Relaxed point defects in SrNb2O6 (Pnma)

Each is one defect in a periodic cell, named by the atoms that it adds and removes. Nearby atoms may have rearranged, and its site needn't be the most stable one. Unless it was free, the lattice is the bulk crystal's, which may come from another functional.

O in place of one Sr atom (Nb16O49Sr7, charge +1, atomic moments summing to 0.9 μB), loosely relaxed in r2SCAN:
72
Lattice="0 7.6176 -5.6258 0 7.6176 5.6258 11.098 0 0" pbc="T T T"
Nb 3.922 7.685 -5.469
O 8.786 7.226 -4.867
O 5.859 7.312 -4.388
O 0.261 7.273 -4.018
O 9.959 9.659 -3.966
O 3.214 7.178 -3.604
Nb 9.501 7.468 -2.996
Sr 5.926 9.5 -3.025
O 1.699 9.493 -2.893
Nb 1.594 7.573 -2.691
Nb 1.578 3.874 -2.636
Sr 5.115 5.725 -2.57
O 9.394 5.691 -2.495
Nb 1.722 11.41 -2.482
O 7.9 3.369 -2.06
O 7.943 8.103 -2.115
O 7.854 10.971 -2.072
O 1.427 5.703 -1.96
O 10.805 11.115 -1.729
O 10.807 3.537 -1.624
O 10.776 7.926 -1.618
O 5.296 3.515 -1.222
O 5.27 7.887 -1.232
O 5.281 11.144 -1.207
O 7.017 5.706 -0.859
O 7.006 13.321 -0.856
O 2.389 3.369 -0.83
O 2.327 7.977 -0.749
O 2.335 11.049 -0.705
Nb 7.114 3.817 -0.165
O 3.935 5.691 -0.189
Sr 10.682 5.718 -0.243
Nb 7.151 7.548 -0.191
O 3.937 13.305 -0.215
Sr 10.769 13.415 -0.241
Nb 7.167 11.457 -0.126
Sr 0.417 9.513 0.149
O 7.233 1.904 0.246
Nb 3.918 3.754 0.15
Nb 3.932 7.664 0.18
O 7.226 9.539 0.207
Nb 4.035 11.42 0.243
O 4.13 1.882 0.828
O 8.762 4.248 0.821
O 8.756 7.179 0.764
O 4.134 9.519 0.833
O 8.779 11.906 0.759
O 11.077 2.405 1.001
O 5.883 7.334 1.234
O 0.253 3.748 1.349
O 5.863 4.084 1.253
O 5.857 11.714 1.279
O 0.256 7.338 1.52
O 0.286 11.73 1.548
O 9.656 9.545 1.852
O 3.214 7.198 2.042
O 3.221 4.162 2.063
O 3.23 11.839 2.079
O 1.648 9.526 2.472
Nb 9.506 7.771 2.618
Sr 5.966 9.497 2.605
Nb 9.515 11.317 2.638
Nb 9.357 3.969 2.693
Nb 1.576 7.665 2.932
Sr 5.119 5.714 3.022
O 9.423 5.761 3.108
O 1.308 5.645 3.427
O 7.893 8.054 3.567
O 10.815 7.92 3.971
O 5.281 7.892 4.395
O 2.349 7.887 4.79
Nb 7.131 7.548 5.451

O in place of one Sr atom (Nb16O49Sr7, charge -1, atomic moments summing to 0.9 μB), loosely relaxed in r2SCAN:
72
Lattice="0 7.6176 -5.6258 0 7.6176 5.6258 11.098 0 0" pbc="T T T"
Nb 3.936 7.658 -5.464
O 8.737 7.11 -4.832
O 5.864 7.335 -4.366
O 0.19 7.263 -3.996
O 9.302 9.433 -3.669
O 3.174 7.223 -3.596
Sr 6.029 9.532 -3.009
Nb 9.461 7.365 -2.945
O 1.606 9.564 -2.925
Nb 1.551 7.687 -2.713
Nb 1.633 11.59 -2.651
Nb 1.593 3.907 -2.62
Sr 5.084 5.712 -2.611
O 9.384 5.588 -2.443
O 7.902 3.315 -2.059
O 7.877 7.985 -2.079
O 7.925 11.062 -2.057
O 1.422 5.72 -2.007
O 10.835 3.487 -1.614
O 10.745 7.898 -1.59
O 10.796 11.104 -1.632
O 5.284 3.506 -1.246
O 5.242 7.892 -1.243
O 5.271 11.147 -1.247
O 6.956 5.701 -0.883
O 2.412 3.4 -0.825
O 2.307 7.975 -0.77
O 6.976 13.339 -0.849
O 2.343 11.046 -0.738
Nb 7.146 3.882 -0.198
O 3.939 5.695 -0.199
Sr 10.746 5.689 -0.225
Nb 7.147 7.58 -0.167
Nb 7.185 11.504 -0.188
O 3.956 13.336 -0.186
Sr 10.71 13.357 -0.222
O 7.229 1.9 0.228
Nb 3.957 3.706 0.166
Nb 3.921 7.622 0.158
Sr 0.467 9.52 0.164
O 7.212 9.511 0.175
Nb 3.968 11.357 0.174
O 8.77 4.274 0.737
O 8.747 7.144 0.753
O 4.13 9.506 0.826
O 8.771 11.848 0.786
O 4.181 1.899 0.878
O 10.349 2.269 1.248
O 5.889 4.093 1.238
O 5.852 7.324 1.239
O 5.871 11.697 1.238
O 0.29 7.326 1.566
O 0.27 11.701 1.561
O 0.371 4.41 1.666
O 9.67 9.465 1.864
O 3.202 7.203 2.043
O 3.219 11.831 2.043
O 3.269 4.215 2.052
O 1.655 9.527 2.506
Nb 9.548 3.869 2.592
Nb 9.513 7.647 2.646
Sr 5.971 9.512 2.575
Nb 9.54 11.219 2.644
Sr 5.125 5.718 3.026
Nb 1.589 7.669 2.987
O 9.403 5.708 3.093
O 7.896 8.035 3.566
O 1.495 5.751 3.746
O 10.804 7.876 4.006
O 5.289 7.908 4.393
O 2.405 8.054 4.82
Nb 7.134 7.594 5.469

O in place of one Nb atom (Nb15O49Sr8, charge +1, atomic moments summing to 3.4 μB), loosely relaxed in r2SCAN:
72
Lattice="0 7.6176 -5.6258 0 7.6176 5.6258 11.098 0 0" pbc="T T T"
Nb 3.917 7.666 -5.463
O 8.786 7.23 -4.854
O 5.819 7.349 -4.376
O 0.348 7.438 -4.017
O 9.675 9.549 -3.636
O 3.196 7.273 -3.544
Nb 9.494 7.751 -2.996
Sr 5.939 9.519 -3.022
O 1.6 9.715 -2.743
O 9.468 5.733 -2.632
Sr 5.14 5.767 -2.593
Nb 1.586 7.389 -2.535
O 2.549 10.505 -2.224
O 7.82 11.031 -2.108
O 7.894 3.425 -2.007
O 7.871 8.044 -2.049
O 1.422 5.666 -1.933
O 10.815 3.528 -1.602
O 10.805 7.881 -1.563
O 5.268 3.532 -1.356
O 10.59 11.117 -1.38
O 5.233 11.181 -1.282
O 5.207 7.873 -1.205
O 2.368 10.753 -0.884
O 2.306 3.339 -0.832
O 6.956 5.724 -0.829
O 6.952 13.344 -0.775
O 2.326 8.015 -0.731
Nb 7.245 11.45 -0.308
O 3.867 5.682 -0.157
Sr 10.599 5.747 -0.241
Nb 7.136 7.572 -0.174
O 3.843 13.347 -0.24
Sr 10.719 13.352 -0.198
Nb 7.191 3.872 -0.138
Nb 3.963 3.64 -0.01
Sr 0.444 1.924 0.215
O 7.166 1.922 0.239
Sr 0.346 9.467 0.22
O 7.141 9.547 0.196
Nb 3.932 7.747 0.267
Nb 4.159 11.485 0.271
O 8.781 4.233 0.74
O 8.722 7.224 0.783
O 8.745 11.84 0.751
O 4.044 1.936 0.892
O 4.112 9.576 0.853
O 5.78 4.075 1.216
O 5.82 11.737 1.224
O 5.834 7.373 1.251
O 0.154 4.108 1.483
O 0.261 11.698 1.531
O 0.223 7.294 1.587
O 3.481 4.615 1.744
O 9.606 9.535 1.993
O 3.173 11.897 2.016
O 3.251 7.235 2.074
O 1.635 9.504 2.495
Sr 6.073 9.522 2.592
Nb 9.486 11.441 2.648
Nb 9.512 7.705 2.662
Nb 9.631 3.828 2.753
Nb 1.566 11.297 2.888
Nb 1.561 7.337 3.021
O 9.422 5.729 3.095
Sr 5.234 5.8 3.052
O 7.868 8.01 3.612
O 1.417 5.676 3.67
O 10.821 7.921 4.061
O 5.238 7.951 4.419
O 2.337 8.049 4.85
Nb 7.157 7.593 5.492

O in place of one Nb atom (Nb15O49Sr8, charge +3), loosely relaxed in r2SCAN:
72
Lattice="0 7.6176 -5.6258 0 7.6176 5.6258 11.098 0 0" pbc="T T T"
Nb 3.887 7.686 -5.443
O 8.779 7.291 -4.843
O 5.741 7.366 -4.39
O 0.365 7.453 -4.028
O 9.816 9.603 -3.605
O 3.188 7.249 -3.535
Nb 9.506 7.751 -2.994
Sr 5.879 9.502 -3.009
O 1.616 10.266 -2.874
Nb 9.461 11.395 -2.783
Nb 1.583 3.742 -2.696
Sr 5.17 5.738 -2.599
O 9.512 5.742 -2.614
Nb 1.585 7.368 -2.531
O 2.411 11.047 -2.211
O 7.72 11.045 -2.071
O 7.9 3.383 -2.009
O 7.903 8.06 -2.045
O 1.395 5.641 -1.949
O 10.821 3.51 -1.588
O 10.852 7.88 -1.575
O 5.263 3.495 -1.293
O 10.396 11.127 -1.267
O 5.253 7.88 -1.231
O 5.225 11.129 -1.202
O 2.212 3.376 -0.807
O 6.995 5.696 -0.815
O 2.356 8.122 -0.841
O 2.255 10.946 -0.778
O 6.953 13.359 -0.729
O 3.812 5.69 -0.285
Nb 7.305 3.799 -0.206
Sr 10.631 5.716 -0.196
Nb 7.14 7.531 -0.173
Nb 7.192 11.416 -0.177
O 3.843 13.278 -0.219
Sr 10.723 13.35 -0.205
Nb 3.913 3.798 -0.07
Sr 0.454 1.86 0.17
Nb 3.955 7.719 0.179
Sr 0.324 9.493 0.176
O 7.191 9.529 0.235
Nb 4.076 11.448 0.244
O 7.076 1.957 0.325
O 3.731 1.874 0.701
O 8.87 4.157 0.719
O 8.741 7.22 0.78
O 8.717 11.9 0.817
O 4.051 9.504 0.873
O 5.805 7.356 1.227
O 5.958 4.352 1.334
O 5.802 11.686 1.254
O 0.227 7.33 1.53
O 0.284 11.685 1.556
O 4.632 3.9 1.791
O 3.182 7.062 2
O 9.631 9.537 2.008
O 0.452 4.516 2.084
O 3.197 11.842 2.106
O 1.682 9.438 2.499
Sr 5.993 9.498 2.59
Nb 9.52 11.439 2.631
Nb 9.441 7.689 2.655
Nb 1.579 7.564 2.865
O 1.135 5.217 3
O 9.363 5.733 3.028
Sr 5.175 5.841 3.142
O 7.852 8.061 3.65
O 10.841 7.827 4.002
O 5.213 7.955 4.434
O 2.219 7.655 4.752
Nb 7.121 7.564 5.497

O in place of one Nb atom (Nb15O49Sr8, charge -1, atomic moments summing to 1.7 μB), loosely relaxed in r2SCAN:
72
Lattice="0 7.6176 -5.6258 0 7.6176 5.6258 11.098 0 0" pbc="T T T"
Nb 3.961 7.618 -5.406
O 8.764 7.203 -4.887
O 5.859 7.349 -4.369
O 0.262 7.264 -4.057
O 9.722 9.521 -3.667
O 3.267 7.145 -3.56
O 1.685 9.397 -3.193
Nb 9.538 7.615 -3.002
Sr 5.964 9.515 -3.008
Nb 9.492 11.297 -2.861
Nb 1.62 7.693 -2.685
Nb 1.588 3.96 -2.636
Sr 5.15 5.691 -2.62
O 9.44 5.695 -2.583
O 7.905 8.01 -2.076
O 7.793 11.031 -2.107
O 7.892 3.366 -2.003
O 1.416 5.668 -1.903
O 10.821 7.897 -1.58
O 10.783 3.511 -1.546
O 10.532 11.083 -1.393
O 5.233 3.471 -1.321
O 5.274 7.859 -1.257
O 5.213 11.139 -1.251
O 6.962 13.333 -0.857
O 2.35 3.319 -0.818
O 6.982 5.683 -0.846
O 2.36 8.011 -0.76
O 2.28 11.018 -0.56
O 3.948 5.662 -0.178
Sr 10.658 5.734 -0.246
Nb 7.176 7.563 -0.188
Nb 7.098 11.477 -0.153
O 4.002 13.34 -0.167
Sr 10.648 13.287 -0.217
Nb 7.203 3.86 -0.129
Nb 3.984 3.699 0.048
Sr 0.464 1.873 0.217
O 7.182 1.904 0.222
Nb 3.973 7.656 0.157
Sr 0.45 9.536 0.183
O 7.191 9.506 0.167
Nb 3.862 11.349 0.171
O 8.815 4.205 0.746
O 8.794 7.208 0.732
O 8.705 11.843 0.803
O 4.107 1.932 0.892
O 4.177 9.472 0.85
O 5.784 4.08 1.224
O 5.885 7.296 1.233
O 5.893 11.68 1.285
O 0.477 4.126 1.551
O 0.34 7.261 1.583
O 0.249 11.702 1.592
O 2.719 4.435 1.901
O 9.668 9.499 1.949
O 3.247 7.191 2.04
O 3.232 11.839 2.081
O 1.53 4.208 2.466
O 1.632 9.536 2.604
Sr 6.02 9.481 2.57
Nb 9.502 11.33 2.648
Nb 9.518 7.625 2.658
Nb 1.638 7.664 2.934
O 9.538 5.69 2.98
Sr 5.073 5.701 3.062
O 7.89 8.001 3.563
O 10.781 7.94 4.043
O 1.652 6.042 4.116
O 5.264 7.913 4.406
O 2.356 8.043 4.883
Nb 7.143 7.572 5.449

O in place of one Nb atom (Nb15O49Sr8, charge -3), loosely relaxed in r2SCAN:
72
Lattice="0 7.6176 -5.6258 0 7.6176 5.6258 11.098 0 0" pbc="T T T"
Nb 3.955 7.728 -5.465
O 8.786 7.16 -4.883
O 5.876 7.367 -4.374
O 0.277 7.288 -4.075
O 9.59 9.463 -3.676
O 3.229 7.275 -3.57
O 1.45 9.525 -3.226
O 1.337 10.969 -3.102
Nb 9.49 7.62 -2.984
Sr 5.917 9.581 -3.036
Nb 9.451 11.285 -2.897
Nb 1.574 7.538 -2.653
Nb 1.636 3.747 -2.602
Sr 5.144 5.738 -2.583
O 9.436 5.701 -2.554
O 7.928 3.36 -2.078
O 7.87 8.044 -2.075
O 7.714 11.036 -2.109
O 1.414 5.783 -1.977
O 10.81 3.532 -1.56
O 10.791 7.883 -1.572
O 10.377 11.015 -1.354
O 5.352 3.586 -1.221
O 5.301 7.968 -1.24
O 5.224 11.157 -1.183
O 7.034 5.755 -0.874
O 2.369 8.132 -0.82
O 6.994 13.347 -0.838
O 2.274 3.48 -0.704
O 3.929 5.806 -0.351
O 2.255 11.033 -0.428
Sr 10.732 13.23 -0.261
Nb 7.167 3.896 -0.208
Sr 10.704 5.656 -0.186
Nb 7.164 7.611 -0.176
Nb 7.104 11.502 -0.166
O 3.932 13.386 -0.158
Sr 0.37 1.856 0.145
O 7.236 1.897 0.196
Nb 3.959 7.725 0.156
Sr 0.448 9.525 0.194
O 7.242 9.539 0.231
Nb 3.862 11.427 0.212
Nb 3.924 3.891 0.29
O 8.828 4.194 0.703
O 8.802 7.21 0.722
O 4.171 1.936 0.794
O 8.739 11.869 0.792
O 4.192 9.532 0.888
O 5.96 4.137 1.242
O 5.878 7.333 1.228
O 5.904 11.737 1.294
O 0.308 7.299 1.543
O 0.293 11.732 1.621
O 0.245 3.843 1.67
O 3.509 4.376 1.955
O 3.257 7.203 2.002
O 9.703 9.505 1.962
O 3.263 11.873 2.16
Nb 9.521 7.609 2.62
O 1.639 9.538 2.619
Sr 5.992 9.564 2.632
Nb 9.527 11.359 2.602
O 9.472 5.68 2.975
Nb 1.621 7.374 2.996
Sr 5.147 5.719 3.056
O 7.908 8.012 3.549
O 1.446 5.774 3.749
O 10.801 7.871 4.031
O 5.285 7.911 4.378
O 2.367 8.098 4.836
Nb 7.167 7.608 5.47

O in place of one Nb atom (Nb15O49Sr8, charge -5), loosely relaxed in r2SCAN:
72
Lattice="0 7.6176 -5.6258 0 7.6176 5.6258 11.098 0 0" pbc="T T T"
Nb 3.982 7.686 -5.427
O 8.811 7.177 -4.903
O 5.929 7.32 -4.367
O 0.278 7.23 -4.081
O 9.694 9.489 -3.677
O 3.312 7.08 -3.581
O 1.801 9.316 -3.315
Nb 9.567 7.621 -3.025
Sr 6.023 9.55 -3.039
Nb 1.662 7.642 -2.71
Nb 1.649 3.856 -2.599
Sr 5.173 5.649 -2.613
O 9.455 5.721 -2.531
O 7.719 11.092 -2.172
O 7.906 3.356 -2.057
O 7.936 8.034 -2.081
O 1.413 5.663 -1.937
O 10.866 7.916 -1.612
O 10.77 3.519 -1.52
O 5.316 7.927 -1.272
O 5.233 11.111 -1.257
O 5.313 3.535 -1.237
O 10.035 10.958 -1.075
O 7.026 5.735 -0.898
O 7.001 13.349 -0.868
O 2.381 8.051 -0.801
O 2.328 3.406 -0.725
O 2.278 11.001 -0.47
Sr 10.645 5.742 -0.26
O 3.968 5.754 -0.314
Nb 7.22 11.454 -0.258
Sr 10.719 13.215 -0.263
Nb 7.12 3.853 -0.194
Nb 7.187 7.571 -0.207
O 3.967 13.348 -0.216
Nb 3.987 7.671 0.138
Nb 3.91 11.389 0.149
Sr 0.503 1.902 0.229
O 7.229 1.882 0.21
O 7.257 9.516 0.188
Sr 0.444 9.551 0.188
Nb 3.895 3.825 0.337
O 8.801 7.221 0.727
O 8.665 4.237 0.788
O 4.238 1.887 0.851
O 4.208 9.489 0.851
O 8.649 11.957 0.91
O 5.87 4.123 1.241
O 5.9 7.311 1.217
O 5.906 11.685 1.19
O 0.142 4.092 1.354
O 0.304 7.323 1.563
O 0.272 11.713 1.62
O 9.679 9.527 1.946
O 3.357 4.326 1.97
O 3.272 7.204 2.007
O 3.279 11.815 2.108
Sr 5.993 9.556 2.596
Nb 9.527 11.349 2.644
Nb 9.641 3.702 2.723
Nb 9.55 7.628 2.657
O 1.601 9.54 2.674
O 0.49 3.889 2.758
Sr 5.097 5.675 3.041
O 9.48 5.732 3.029
Nb 1.646 7.487 2.996
O 7.902 8.045 3.539
O 1.499 5.961 3.906
O 10.78 7.952 4.068
O 5.305 7.887 4.383
O 2.446 8.155 4.871
Nb 7.173 7.571 5.44

O in place of one Nb atom (Nb15O49Sr8, charge +2, atomic moments summing to 0.9 μB), loosely relaxed in r2SCAN:
72
Lattice="0 7.6176 -5.6258 0 7.6176 5.6258 11.098 0 0" pbc="T T T"
Nb 3.862 7.692 -5.437
O 8.748 7.332 -4.848
O 5.72 7.399 -4.389
O 0.34 7.449 -4.017
O 9.821 9.618 -3.592
O 3.185 7.228 -3.535
Nb 9.493 7.715 -2.968
Sr 5.959 9.518 -2.989
O 1.58 9.738 -2.774
Sr 5.155 5.767 -2.59
O 9.478 5.765 -2.647
Nb 1.578 7.385 -2.538
O 2.533 10.546 -2.273
O 7.852 11.077 -2.072
O 7.895 3.428 -2.018
O 1.387 5.643 -1.989
O 7.888 8.077 -2.032
O 10.806 3.515 -1.603
O 10.814 7.874 -1.553
O 5.254 3.512 -1.302
O 10.529 11.172 -1.282
O 5.228 7.9 -1.218
O 5.283 11.155 -1.224
O 2.376 10.782 -0.915
O 2.203 3.417 -0.802
O 6.971 5.721 -0.813
O 2.311 8.018 -0.751
O 6.917 13.389 -0.732
Nb 7.25 11.431 -0.267
Nb 7.333 3.834 -0.205
O 3.842 5.691 -0.235
Sr 10.663 5.733 -0.215
Nb 7.122 7.552 -0.158
O 3.81 13.274 -0.236
Sr 10.711 13.396 -0.19
Nb 3.913 3.799 -0.073
Sr 0.489 1.881 0.194
Nb 3.937 7.729 0.213
Sr 0.339 9.489 0.191
O 7.173 9.557 0.223
O 7.058 1.997 0.314
Nb 4.16 11.469 0.267
O 3.675 1.882 0.695
O 8.897 4.193 0.705
O 8.708 7.216 0.798
O 8.745 11.922 0.765
O 4.062 9.533 0.867
O 5.821 11.726 1.247
O 5.804 7.376 1.252
O 6.01 4.38 1.357
O 0.154 7.388 1.543
O 0.282 11.691 1.537
O 4.691 3.866 1.772
O 0.354 4.668 2.008
O 3.18 7.112 2.023
O 9.577 9.567 1.98
O 3.196 11.834 2.082
O 1.633 9.425 2.527
Sr 6.002 9.529 2.589
Nb 9.53 11.4 2.598
Nb 9.42 7.656 2.689
Nb 9.664 3.806 2.793
Nb 1.516 7.411 2.905
Nb 1.583 11.295 2.907
O 1.078 5.412 3.013
Sr 5.138 5.848 3.135
O 9.299 5.788 3.141
O 7.814 8.119 3.656
O 10.789 7.906 4.03
O 5.175 7.969 4.431
O 2.178 7.657 4.779
Nb 7.104 7.591 5.483

O in place of one Nb atom (Nb15O49Sr8, charge +4, atomic moments summing to 0.8 μB), loosely relaxed in r2SCAN:
72
Lattice="0 7.6176 -5.6258 0 7.6176 5.6258 11.098 0 0" pbc="T T T"
Nb 3.872 7.665 -5.429
O 8.761 7.315 -4.831
O 5.732 7.344 -4.373
O 0.333 7.458 -4
O 9.783 9.621 -3.616
O 3.165 7.258 -3.511
Nb 9.453 7.775 -2.968
Sr 5.815 9.505 -2.995
O 1.618 9.753 -2.803
Nb 9.38 11.388 -2.811
Nb 1.56 3.936 -2.66
Sr 5.165 5.783 -2.555
O 9.449 5.768 -2.62
Nb 1.566 7.481 -2.533
O 2.567 10.513 -2.257
O 7.893 3.39 -1.988
O 7.848 8.083 -2.022
O 7.732 11.005 -2.014
O 1.371 5.731 -1.868
O 10.805 3.57 -1.567
O 10.777 7.921 -1.558
O 10.576 11.247 -1.448
O 5.279 3.518 -1.284
O 5.208 7.898 -1.183
O 5.25 11.153 -1.166
O 2.338 10.777 -0.936
O 2.223 3.358 -0.815
O 6.983 5.711 -0.766
O 2.306 8.077 -0.738
O 6.979 13.351 -0.721
Nb 7.283 3.796 -0.188
O 3.813 5.679 -0.227
Sr 10.512 5.81 -0.231
Nb 7.082 7.546 -0.151
O 3.755 13.264 -0.226
Sr 10.618 13.407 -0.166
Nb 3.911 3.767 -0.054
Nb 7.172 11.417 -0.126
Sr 0.407 1.866 0.162
Nb 3.909 7.691 0.235
Sr 0.259 9.566 0.151
O 7.066 1.954 0.325
O 7.16 9.549 0.294
Nb 4.111 11.448 0.295
O 3.803 1.869 0.712
O 8.858 4.163 0.741
O 8.718 7.286 0.786
O 8.748 11.87 0.8
O 4.027 9.534 0.888
O 5.778 7.36 1.267
O 5.79 11.728 1.304
O 5.944 4.302 1.383
O 0.272 7.329 1.563
O 0.269 11.766 1.568
O 0.747 4.333 1.689
O 4.593 3.93 1.834
O 9.661 9.557 2.037
O 3.148 7.095 2.082
O 3.194 11.921 2.128
O 1.563 4.906 2.405
O 1.667 9.598 2.431
Nb 9.442 7.706 2.642
Sr 5.986 9.488 2.623
Nb 9.51 11.457 2.66
O 9.474 5.723 2.916
Nb 1.573 7.815 2.882
Sr 5.172 5.84 3.168
O 7.871 8.03 3.653
O 10.863 7.844 4.005
O 5.21 7.934 4.455
O 2.222 7.777 4.77
Nb 7.098 7.559 5.517

O in place of one Nb atom (Nb15O49Sr8, charge -2, atomic moments summing to 0.9 μB), loosely relaxed in r2SCAN:
72
Lattice="0 7.6176 -5.6258 0 7.6176 5.6258 11.098 0 0" pbc="T T T"
Nb 3.944 7.735 -5.476
O 8.812 7.193 -4.877
O 5.875 7.364 -4.365
O 0.33 7.336 -4.057
O 9.684 9.5 -3.665
O 3.197 7.326 -3.557
O 1.63 9.697 -3.371
Nb 9.501 7.64 -3.006
Sr 5.881 9.58 -3.031
O 1.283 10.96 -3.026
Nb 9.398 11.302 -2.873
Nb 1.626 3.673 -2.619
Sr 5.135 5.737 -2.578
O 9.485 5.728 -2.555
Nb 1.579 7.416 -2.566
O 7.929 3.38 -2.065
O 7.905 8.069 -2.078
O 7.707 11.032 -2.104
O 1.421 5.713 -1.927
O 10.809 3.529 -1.564
O 10.858 7.921 -1.595
O 10.397 11.026 -1.365
O 5.36 3.584 -1.213
O 5.31 7.956 -1.239
O 5.22 11.169 -1.174
O 7.046 5.761 -0.87
O 2.381 8.159 -0.84
O 6.995 13.35 -0.83
O 2.261 3.43 -0.712
O 2.254 11.03 -0.474
O 3.904 5.803 -0.359
Nb 7.14 3.915 -0.191
Sr 10.641 5.665 -0.191
Nb 7.159 7.633 -0.18
Sr 10.738 13.234 -0.246
Nb 7.082 11.524 -0.138
O 3.915 13.387 -0.132
Sr 0.33 1.826 0.092
O 7.228 1.902 0.21
Nb 3.972 7.727 0.171
Sr 0.431 9.517 0.212
O 7.237 9.548 0.234
Nb 3.842 11.428 0.213
Nb 3.897 3.888 0.259
O 8.824 4.173 0.725
O 8.8 7.223 0.719
O 4.176 1.933 0.775
O 8.732 11.884 0.806
O 4.178 9.53 0.883
O 5.869 7.338 1.226
O 5.932 4.156 1.259
O 5.896 11.74 1.314
O 0.301 7.274 1.525
O 0.299 11.72 1.622
O 0.377 3.877 1.675
O 3.428 4.318 1.937
O 3.26 7.179 1.993
O 9.699 9.509 1.976
O 3.24 11.858 2.158
Nb 9.509 7.618 2.613
O 1.636 9.492 2.581
Sr 5.987 9.561 2.639
Nb 9.513 11.368 2.606
O 9.481 5.673 2.959
Nb 1.609 7.334 2.981
Sr 5.115 5.711 3.06
O 7.909 8.009 3.557
O 1.456 5.731 3.728
O 10.809 7.834 4.014
O 5.29 7.901 4.381
O 2.364 8.081 4.812
Nb 7.159 7.622 5.484

O in place of one Nb atom (Nb15O49Sr8, charge -4, atomic moments summing to 0.9 μB), loosely relaxed in r2SCAN:
72
Lattice="0 7.6176 -5.6258 0 7.6176 5.6258 11.098 0 0" pbc="T T T"
Nb 3.979 7.681 -5.427
O 8.812 7.191 -4.904
O 5.921 7.317 -4.359
O 0.282 7.246 -4.083
O 9.759 9.521 -3.668
O 3.286 7.122 -3.577
O 1.7 9.369 -3.24
Nb 9.556 7.629 -3.03
Sr 6.007 9.552 -3.036
Nb 9.575 11.313 -2.841
Nb 1.643 7.66 -2.697
Nb 1.639 3.859 -2.577
Sr 5.142 5.662 -2.592
O 9.448 5.716 -2.573
O 7.775 11.092 -2.167
O 7.904 3.354 -2.072
O 7.939 8.051 -2.09
O 1.398 5.663 -1.94
O 10.844 7.904 -1.602
O 10.755 3.517 -1.515
O 5.311 7.926 -1.267
O 5.324 3.54 -1.232
O 10.198 10.908 -1.151
O 5.241 11.124 -1.24
O 7.03 5.742 -0.9
O 6.999 13.341 -0.866
O 2.372 8.047 -0.789
O 2.319 3.399 -0.718
O 2.262 11.021 -0.52
O 3.962 5.756 -0.311
Sr 10.597 5.751 -0.298
Nb 7.132 3.859 -0.196
Nb 7.173 7.576 -0.206
Nb 7.145 11.476 -0.197
Sr 10.719 13.224 -0.222
O 3.965 13.343 -0.202
Nb 3.981 7.668 0.144
Sr 0.504 1.868 0.191
O 7.233 1.88 0.21
Sr 0.485 9.509 0.24
O 7.241 9.526 0.17
Nb 3.874 11.385 0.154
Nb 3.906 3.819 0.322
O 8.784 7.213 0.741
O 4.223 1.882 0.849
O 8.704 4.231 0.752
O 4.191 9.5 0.844
O 8.679 11.909 0.852
O 5.893 7.321 1.22
O 5.898 11.704 1.24
O 5.89 4.119 1.25
O 0.19 4.101 1.367
O 0.305 7.282 1.559
O 0.269 11.69 1.625
O 3.376 4.308 1.964
O 3.27 7.203 2.01
O 9.681 9.503 1.952
O 3.254 11.812 2.097
O 0.692 4.093 2.631
Sr 5.973 9.548 2.611
Nb 9.527 11.341 2.636
Nb 9.539 7.629 2.652
O 1.589 9.527 2.686
Sr 5.099 5.688 3.046
O 9.541 5.691 3.034
Nb 1.637 7.482 2.987
O 7.898 8.012 3.535
O 1.47 5.918 3.869
O 10.772 7.927 4.066
O 5.307 7.886 4.389
O 2.428 8.116 4.874
Nb 7.164 7.577 5.452

Sr in place of one O atom (Nb16O47Sr9, charge +2), loosely relaxed in r2SCAN:
72
Lattice="0 7.6176 -5.6258 0 7.6176 5.6258 11.098 0 0" pbc="T T T"
Nb 3.941 7.68 -5.489
O 8.726 7.226 -4.869
O 5.865 7.368 -4.412
O 0.287 7.401 -4.086
O 9.538 9.522 -3.673
O 3.151 7.345 -3.538
Sr 6.563 9.524 -3.242
Nb 9.498 7.639 -3.001
Nb 1.566 3.785 -2.641
O 9.509 5.72 -2.64
Sr 5.116 5.761 -2.607
Nb 1.477 7.35 -2.587
Nb 1.472 11.696 -2.585
Sr 3.721 9.523 -2.372
O 7.855 3.449 -2.131
O 7.93 7.978 -1.999
O 7.931 11.067 -1.998
O 1.385 5.63 -1.854
O 10.792 3.487 -1.605
O 10.842 7.927 -1.599
O 10.846 11.117 -1.599
O 5.225 3.549 -1.27
O 5.23 7.937 -1.227
O 5.234 11.098 -1.227
O 6.947 5.737 -0.871
O 6.945 13.31 -0.873
O 2.335 3.334 -0.765
O 2.395 8.032 -0.84
O 2.399 11.016 -0.838
Nb 7.125 3.893 -0.246
O 3.871 5.695 -0.162
Sr 10.583 5.687 -0.191
O 3.875 13.348 -0.162
Sr 10.585 13.358 -0.189
Nb 7.13 7.586 -0.144
Nb 7.125 11.473 -0.149
O 7.203 1.905 0.024
Nb 3.936 3.751 0.138
Sr 0.334 1.903 0.162
Sr 0.448 9.523 0.182
O 7.172 9.523 0.224
Nb 3.951 7.619 0.268
Nb 3.95 11.43 0.273
O 8.75 7.195 0.742
O 8.749 11.844 0.739
O 8.721 4.2 0.761
O 4.182 1.903 0.873
O 4.067 9.522 0.86
O 5.864 4.059 1.216
O 5.81 7.316 1.25
O 5.81 11.729 1.254
O 0.287 4.033 1.538
O 0.294 7.308 1.558
O 0.292 11.735 1.558
O 9.688 9.522 1.937
O 3.148 4.072 2.089
O 3.204 7.15 2.108
O 3.203 11.886 2.106
O 1.663 9.523 2.51
Nb 9.498 3.787 2.622
Nb 9.498 7.676 2.603
Sr 5.962 9.524 2.615
Nb 9.494 11.366 2.602
Sr 5.116 5.667 3.018
O 9.511 5.704 2.989
Nb 1.572 7.644 2.981
O 7.857 7.975 3.493
O 1.386 5.797 3.77
O 10.794 7.937 4.021
O 5.226 7.877 4.352
O 2.339 8.093 4.861
Nb 7.131 7.544 5.381
